Relaxed structures: Fm-3m Cu(110) on Fm-3m Rb2TeCl6(110)

8 cells of Cu(110) on 1 of Rb2TeCl6(110), with [001] along [1-10]; the film is strained by +0.5% and +0.5% in the plane and −0.1% along its normal. The learned potential PET-MAD placed the film on the substrate, for up to three pairs of terminations. DFT then relaxed up to 6 Å on each side of the interface, with the rest of the substrate held and the rest of the film rigid, and the same atoms of each slab alone.

The interface (36 Cl, 80 Cu, 12 Rb and 6 Te atoms), relaxed in r2SCAN+rVV10:
134
Lattice="7.1728 0 0 0 10.1438 0 0 0 48" pbc="T T F"
Cl 1.705 5.08 6.86
Cl 5.474 5.077 6.867
Te 3.587 5.075 8.514
Cl 3.583 2.522 8.605
Cl 3.588 7.625 8.617
Rb 0.001 2.741 8.835
Rb 0.001 7.406 8.849
Cl 1.772 0.004 10.368
Cl 5.395 0.006 10.371
Cl 1.826 5.071 10.432
Cl 5.346 5.067 10.432
Te 0 0.003 12.217
Rb 3.587 2.569 12.194
Rb 3.586 7.571 12.198
Cl 0.002 2.545 12.257
Cl 7.168 7.601 12.255
Cl 1.796 0 14.013
Cl 5.376 0 14.013
Cl 1.79 5.072 14.006
Cl 5.383 5.072 14.006
Rb 0 2.536 15.803
Cl 3.586 2.531 15.803
Te 3.586 5.072 15.803
Rb 0 7.608 15.803
Cl 3.586 7.612 15.803
Cl 1.796 0 17.593
Cl 5.376 0 17.593
Cl 1.79 5.072 17.599
Cl 5.383 5.072 17.599
Te 0 0 19.389
Cl 0 2.54 19.389
Rb 3.586 2.536 19.389
Cl 0 7.603 19.389
Rb 3.586 7.608 19.389
Cl 1.796 0 21.185
Cl 5.376 0 21.185
Cl 1.79 5.072 21.179
Cl 5.383 5.072 21.179
Rb 0.042 2.612 22.798
Cl 3.522 2.491 22.944
Rb 0.04 7.586 22.924
Te 3.606 5.042 22.989
Cl 3.687 7.608 22.987
Cl 5.443 4.971 24.728
Cl 1.747 5.05 24.796
Cl 1.607 9.563 25.117
Cl 5.767 0.974 25.154
Rb 3.634 7.312 26.403
Rb 3.16 2.408 26.452
Te 6.78 9.455 26.705
Cl 0.821 7.276 28.061
Cl 4.328 9.951 28.097
Cl 0.471 2.551 28.156
Cl 4.445 4.835 28.174
Cu 0.697 1.104 30.005
Cu 0.695 8.703 30.032
Cu 4.285 1.084 30.095
Cu 4.288 3.608 30.096
Cu 0.712 3.656 30.095
Cu 0.707 6.167 30.102
Cu 4.301 6.154 30.078
Cu 4.299 8.684 30.093
Cu 2.517 2.351 31.277
Cu 6.066 2.352 31.3
Cu 2.48 4.896 31.303
Cu 6.108 4.896 31.317
Cu 2.527 7.432 31.281
Cu 6.063 7.433 31.285
Cu 2.453 9.968 31.258
Cu 6.127 9.964 31.271
Cu 0.709 1.099 32.496
Cu 4.292 1.073 32.513
Cu 0.711 3.615 32.526
Cu 4.29 3.63 32.525
Cu 0.707 6.171 32.525
Cu 4.291 6.157 32.521
Cu 0.71 8.681 32.499
Cu 4.288 8.714 32.514
Cu 2.502 2.352 33.787
Cu 6.083 2.354 33.793
Cu 2.498 4.893 33.799
Cu 6.086 4.891 33.801
Cu 2.501 7.43 33.79
Cu 6.079 7.431 33.789
Cu 2.49 9.965 33.778
Cu 6.095 9.963 33.78
Cu 0.706 1.08 35.03
Cu 4.291 1.091 35.032
Cu 0.707 3.627 35.038
Cu 4.29 3.616 35.039
Cu 0.705 6.154 35.036
Cu 4.291 6.168 35.038
Cu 0.705 8.703 35.03
Cu 4.292 8.691 35.033
Cu 2.498 2.355 36.301
Cu 6.085 2.355 36.301
Cu 2.498 4.891 36.301
Cu 6.085 4.891 36.301
Cu 2.498 7.427 36.301
Cu 6.085 7.427 36.301
Cu 2.498 9.963 36.301
Cu 6.085 9.963 36.301
Cu 0.705 1.087 37.535
Cu 4.291 1.087 37.535
Cu 0.705 3.623 37.535
Cu 4.291 3.623 37.535
Cu 0.705 6.159 37.535
Cu 4.291 6.159 37.535
Cu 0.705 8.695 37.535
Cu 4.291 8.695 37.535
Cu 2.498 2.357 38.766
Cu 6.085 2.357 38.766
Cu 2.498 4.893 38.766
Cu 6.085 4.893 38.766
Cu 2.498 7.428 38.766
Cu 6.085 7.428 38.766
Cu 2.498 9.964 38.766
Cu 6.085 9.964 38.766
Cu 0.704 1.085 40.062
Cu 4.29 1.085 40.062
Cu 0.704 3.621 40.062
Cu 4.29 3.621 40.062
Cu 0.704 6.157 40.062
Cu 4.29 6.157 40.062
Cu 0.704 8.693 40.062
Cu 4.29 8.693 40.062
Cu 2.496 2.352 41.188
Cu 6.083 2.352 41.188
Cu 2.496 4.888 41.188
Cu 6.083 4.888 41.188
Cu 2.496 7.423 41.188
Cu 6.083 7.423 41.188
Cu 2.496 9.959 41.188
Cu 6.083 9.959 41.188

The slab of Fm-3m Rb2TeCl6(110) alone (36 Cl, 12 Rb and 6 Te atoms), relaxed in r2SCAN+rVV10:
54
Lattice="7.1728 0 0 0 10.1438 0 0 0 34.56" pbc="T T F"
Cl 1.705 5.08 6.544
Cl 5.474 5.077 6.551
Te 3.587 5.075 8.198
Cl 3.583 2.522 8.289
Cl 3.588 7.625 8.302
Rb 0.001 2.741 8.52
Rb 0.001 7.406 8.533
Cl 1.772 0.004 10.052
Cl 5.395 0.006 10.055
Cl 1.826 5.071 10.117
Cl 5.346 5.067 10.116
Te 0 0.003 11.901
Cl 0.002 2.545 11.941
Rb 3.587 2.569 11.878
Rb 3.586 7.571 11.882
Cl 7.168 7.601 11.94
Cl 1.796 0 13.697
Cl 5.376 0 13.697
Cl 1.79 5.072 13.69
Cl 5.383 5.072 13.69
Rb 0 2.536 15.487
Cl 3.586 2.531 15.487
Te 3.586 5.072 15.487
Rb 0 7.608 15.487
Cl 3.586 7.612 15.487
Cl 1.796 0 17.277
Cl 5.376 0 17.277
Cl 1.79 5.072 17.283
Cl 5.383 5.072 17.283
Te 0 0 19.073
Cl 0 2.54 19.073
Rb 3.586 2.536 19.073
Cl 0 7.603 19.073
Rb 3.586 7.608 19.073
Cl 1.796 0 20.87
Cl 5.376 0 20.87
Cl 1.79 5.072 20.863
Cl 5.383 5.072 20.863
Cl 3.571 2.524 22.617
Cl 3.597 7.612 22.631
Rb 7.171 2.495 22.699
Te 3.587 5.069 22.657
Rb 0 7.639 22.69
Cl 5.402 0.015 24.444
Cl 1.753 10.132 24.438
Cl 5.363 5.039 24.5
Cl 1.816 5.073 24.51
Rb 3.569 2.328 26.041
Rb 3.58 7.809 26.044
Cl 0.029 2.547 26.278
Cl 7.138 7.587 26.254
Te 7.166 10.14 26.359
Cl 5.286 0.013 28.016
Cl 1.877 10.101 28.013

The strained slab of Fm-3m Cu(110) alone (80 Cu atoms), relaxed in r2SCAN+rVV10:
80
Lattice="7.1728 0 0 0 10.1438 0 0 0 25.6" pbc="T T F"
Cu 0.704 1.085 7.221
Cu 4.292 1.085 7.221
Cu 0.704 3.621 7.221
Cu 4.292 3.621 7.221
Cu 0.704 6.156 7.221
Cu 4.292 6.156 7.221
Cu 0.704 8.692 7.221
Cu 4.292 8.692 7.221
Cu 2.498 2.353 8.354
Cu 6.085 2.353 8.356
Cu 2.498 4.889 8.355
Cu 6.084 4.888 8.357
Cu 2.498 7.425 8.354
Cu 6.084 7.424 8.356
Cu 2.498 9.96 8.354
Cu 6.085 9.96 8.356
Cu 0.706 1.085 9.646
Cu 4.291 1.084 9.646
Cu 0.706 3.621 9.647
Cu 4.291 3.62 9.647
Cu 0.706 6.156 9.647
Cu 4.291 6.157 9.647
Cu 0.705 8.692 9.646
Cu 4.291 8.693 9.646
Cu 2.498 2.352 10.892
Cu 6.085 2.352 10.891
Cu 2.498 4.888 10.892
Cu 6.084 4.888 10.892
Cu 2.498 7.424 10.891
Cu 6.085 7.424 10.891
Cu 2.498 9.96 10.891
Cu 6.085 9.96 10.891
Cu 0.705 1.084 12.162
Cu 4.292 1.084 12.162
Cu 0.705 3.62 12.162
Cu 4.292 3.62 12.162
Cu 0.705 6.155 12.162
Cu 4.292 6.156 12.162
Cu 0.705 8.691 12.162
Cu 4.292 8.692 12.162
Cu 2.498 2.351 13.422
Cu 6.085 2.351 13.422
Cu 2.498 4.887 13.422
Cu 6.085 4.887 13.422
Cu 2.498 7.423 13.422
Cu 6.085 7.423 13.422
Cu 2.498 9.959 13.422
Cu 6.085 9.959 13.422
Cu 0.705 1.084 14.655
Cu 4.291 1.084 14.655
Cu 0.705 3.62 14.655
Cu 4.291 3.62 14.655
Cu 0.705 6.155 14.655
Cu 4.291 6.155 14.655
Cu 0.705 8.691 14.655
Cu 4.291 8.691 14.655
Cu 2.498 2.353 15.886
Cu 6.085 2.353 15.886
Cu 2.498 4.889 15.886
Cu 6.085 4.889 15.886
Cu 2.498 7.425 15.886
Cu 6.085 7.425 15.886
Cu 2.498 9.96 15.886
Cu 6.085 9.96 15.886
Cu 0.704 1.081 17.182
Cu 4.29 1.081 17.182
Cu 0.704 3.617 17.182
Cu 4.29 3.617 17.182
Cu 0.704 6.153 17.182
Cu 4.29 6.153 17.182
Cu 0.704 8.689 17.182
Cu 4.29 8.689 17.182
Cu 2.496 2.348 18.308
Cu 6.083 2.348 18.308
Cu 2.496 4.884 18.308
Cu 6.083 4.884 18.308
Cu 2.496 7.42 18.308
Cu 6.083 7.42 18.308
Cu 2.496 9.956 18.308
Cu 6.083 9.956 18.308
